Relaxed structures: Cu4Al with Pt on 5 of 16 Cu sites

The cell and atoms relaxed within their starting symmetry. The learned potential PET-MAD chose the sites of any additives.

The crystal (Al4Cu11Pt5), relaxed in r2SCAN:
20
Lattice="6.4461 0.0075 0.0449 0.0075 6.4467 -0.0008 0.0451 -0.0009 6.4877" pbc="T T T"
Cu 5.686 4.554 0.308
Al 0.386 0.388 0.46
Cu 1.329 2.932 0.766
Pt 5.194 2.046 1.213
Cu 2.963 0.751 1.335
Cu 3.579 4.078 1.928
Pt 1.238 5.164 2.022
Cu 5.162 6.181 2.506
Pt 0.856 1.367 2.94
Al 6.076 3.579 2.894
Cu 4.018 1.915 3.556
Al 2.842 6.063 3.642
Cu 1.957 3.529 4.089
Pt 4.471 4.455 4.482
Cu 0.316 5.68 4.584
Cu 6.176 2.409 5.211
Pt 2.075 1.191 5.356
Cu 4.587 0.282 5.738
Al 3.65 2.863 6.108
Cu 2.428 5.105 6.18
